Relaxed surfaces of LiCo3Ga4 (Im-3m)

Miller indices refer to the conventional cell with roughly a = 5.8 Å. A slab's termination, or an adsorbate's site, needn't be the most stable one. Unless it was free, the lattice is the bulk crystal's, which may come from another functional.

A (110) slab (12 Co, 16 Ga and 4 Li atoms), relaxed in RPBE with the first 16 atoms held:
32
Lattice="5.8885 0 0 0 8.2951 0 0 0 20.2811" pbc="T T F"
Co 0 2.057 9.104
Co 2.944 2.057 9.104
Ga 1.472 4.131 9.104
Ga 4.416 4.131 9.104
Co 0 6.205 9.104
Co 2.944 6.205 9.104
Ga 1.472 8.279 9.104
Ga 4.416 8.279 9.104
Ga 1.472 2.041 11.177
Ga 4.416 2.041 11.177
Li 0 4.115 11.177
Co 2.944 4.115 11.177
Ga 1.472 6.189 11.177
Ga 4.416 6.189 11.177
Co 0 8.263 11.177
Li 2.944 8.263 11.177
Li 2.944 4.133 6.029
Li 0 8.281 6.029
Ga 1.472 2.063 7.009
Ga 4.417 2.063 7.009
Ga 1.473 6.21 7.009
Ga 4.416 6.21 7.009
Co 0 4.137 7.158
Co 2.944 8.285 7.158
Co 0 2.001 13.13
Co 2.944 2.085 13.13
Co 2.944 6.149 13.13
Co 0 6.233 13.13
Ga 1.462 4.117 13.481
Ga 4.427 4.117 13.481
Ga 1.482 8.264 13.481
Ga 4.406 8.264 13.481

A (110) slab (12 Co, 16 Ga and 4 Li atoms), relaxed in RPBE with the first 16 atoms held:
32
Lattice="5.8885 0 0 0 8.2951 0 0 0 20.2811" pbc="T T F"
Li 2.944 4.133 4.779
Li 0 8.281 4.779
Ga 1.472 2.063 5.759
Ga 4.417 2.063 5.759
Ga 1.473 6.21 5.759
Ga 4.416 6.21 5.759
Co 0 4.137 5.908
Co 2.944 8.285 5.908
Co 0 2.057 7.854
Co 2.944 2.057 7.854
Ga 1.472 4.131 7.854
Ga 4.416 4.131 7.854
Co 0 6.205 7.854
Co 2.944 6.205 7.854
Ga 1.472 8.279 7.854
Ga 4.416 8.279 7.854
Co 2.944 4.127 9.798
Co 0 8.274 9.798
Ga 1.472 2.054 9.922
Ga 4.417 2.054 9.922
Ga 1.473 6.202 9.922
Ga 4.416 6.202 9.922
Li 0 4.128 10.082
Li 2.944 8.276 10.082
Co 0 2.021 11.878
Co 2.944 2.088 11.877
Co 0 6.236 11.877
Co 2.944 6.168 11.878
Ga 1.493 4.128 12.263
Ga 4.395 4.128 12.263
Ga 1.451 8.276 12.263
Ga 4.438 8.276 12.263

A (110) slab (12 Co, 16 Ga and 4 Li atoms), relaxed in RPBE with the first 16 atoms held:
32
Lattice="5.8885 0 0 0 8.2951 0 0 0 20.2811" pbc="T T F"
Ga 1.462 4.117 5.55
Ga 4.427 4.117 5.55
Ga 1.482 8.264 5.55
Ga 4.406 8.264 5.55
Co 0 2.001 5.901
Co 2.944 2.085 5.901
Co 2.944 6.149 5.901
Co 0 6.233 5.901
Ga 1.472 2.041 7.854
Ga 4.416 2.041 7.854
Li 0 4.115 7.854
Co 2.944 4.115 7.854
Ga 1.472 6.189 7.854
Ga 4.416 6.189 7.854
Co 0 8.263 7.854
Li 2.944 8.263 7.854
Co 2.944 1.997 9.832
Co 0 2.099 9.83
Co 0 6.145 9.832
Co 2.944 6.246 9.83
Ga 1.571 4.121 10.025
Ga 4.318 4.121 10.025
Ga 1.373 8.269 10.025
Ga 4.515 8.269 10.025
Co 0 4.124 11.865
Co 2.944 8.272 11.865
Ga 1.471 2.049 11.992
Ga 4.418 2.049 11.992
Ga 1.473 6.197 11.992
Ga 4.415 6.197 11.992
Li 2.944 4.12 13.038
Li 0 8.268 13.038

A (110) slab with H added as an adsorbate (12 Co, 16 Ga, 1 H and 4 Li atoms, net moment 0.2 μB), relaxed in RPBE with the first 16 atoms held:
33
Lattice="5.8885 0 0 0 8.2951 0 0 0 20.2811" pbc="T T F"
Ga 1.462 4.117 5.55
Ga 4.427 4.117 5.55
Ga 1.482 8.264 5.55
Ga 4.406 8.264 5.55
Co 0 2.001 5.901
Co 2.944 2.085 5.901
Co 2.944 6.149 5.901
Co 0 6.233 5.901
Ga 1.472 2.041 7.854
Ga 4.416 2.041 7.854
Li 0 4.115 7.854
Co 2.944 4.115 7.854
Ga 1.472 6.189 7.854
Ga 4.416 6.189 7.854
Co 0 8.263 7.854
Li 2.944 8.263 7.854
Co 2.934 1.975 9.837
Co 0.002 2.096 9.829
Co 0.002 6.142 9.831
Co 2.935 6.265 9.838
Ga 1.577 4.12 10.03
Ga 4.327 4.12 9.972
Ga 4.531 8.267 10.023
Ga 1.388 8.266 10.057
Ga 4.377 2.128 11.936
Co 5.876 4.12 11.852
Ga 4.373 6.11 11.936
Ga 1.438 2.026 11.987
Ga 1.441 6.213 11.987
Co 3.055 8.273 11.952
Li 5.659 8.266 13.048
Li 2.837 4.118 13.074
H 3.606 8.26 13.39

A (110) slab with H added as an adsorbate (12 Co, 16 Ga, 1 H and 4 Li atoms, net moment 0.2 μB), relaxed in RPBE with the first 16 atoms held:
33
Lattice="5.8885 0 0 0 8.2951 0 0 0 20.2811" pbc="T T F"
Li 2.944 4.133 4.779
Li 0 8.281 4.779
Ga 1.472 2.063 5.759
Ga 4.417 2.063 5.759
Ga 1.473 6.21 5.759
Ga 4.416 6.21 5.759
Co 0 4.137 5.908
Co 2.944 8.285 5.908
Co 0 2.057 7.854
Co 2.944 2.057 7.854
Ga 1.472 4.131 7.854
Ga 4.416 4.131 7.854
Co 0 6.205 7.854
Co 2.944 6.205 7.854
Ga 1.472 8.279 7.854
Ga 4.416 8.279 7.854
Co 2.942 4.12 9.805
Co 0.002 8.283 9.804
Ga 1.472 2.056 9.89
Ga 1.473 6.203 9.917
Ga 4.416 6.203 9.9
Ga 4.417 2.056 9.961
Li 5.881 4.125 10.075
Li 2.953 8.283 10.076
Co 0.109 1.969 11.909
Co 2.838 2.142 11.91
Co 2.995 6.202 11.869
Co 5.839 6.205 11.868
Ga 1.497 4.241 12.214
Ga 1.448 8.166 12.214
Ga 4.428 0.01 12.285
Ga 4.407 4.101 12.284
H 1.47 2.068 12.927

A (110) slab with H added as an adsorbate (12 Co, 16 Ga, 1 H and 4 Li atoms, net moment 0.1 μB), relaxed in RPBE with the first 16 atoms held:
33
Lattice="5.8885 0 0 0 8.2951 0 0 0 20.2811" pbc="T T F"
Li 2.944 4.133 4.779
Li 0 8.281 4.779
Ga 1.472 2.063 5.759
Ga 4.417 2.063 5.759
Ga 1.473 6.21 5.759
Ga 4.416 6.21 5.759
Co 0 4.137 5.908
Co 2.944 8.285 5.908
Co 0 2.057 7.854
Co 2.944 2.057 7.854
Ga 1.472 4.131 7.854
Ga 4.416 4.131 7.854
Co 0 6.205 7.854
Co 2.944 6.205 7.854
Ga 1.472 8.279 7.854
Ga 4.416 8.279 7.854
Co 2.944 4.148 9.809
Co 0 8.261 9.797
Ga 1.47 2.054 9.914
Ga 4.418 2.054 9.914
Ga 1.472 6.198 9.924
Ga 4.416 6.198 9.924
Li 0 4.127 10.082
Li 2.944 8.272 10.065
Co 0 2.015 11.885
Co 2.944 2.041 11.855
Co 2.944 6.119 11.934
Co 0 6.256 11.876
Ga 1.507 4.09 12.249
Ga 4.381 4.09 12.249
Ga 1.476 8.277 12.25
Ga 4.413 8.277 12.25
H 2.944 6.539 13.384
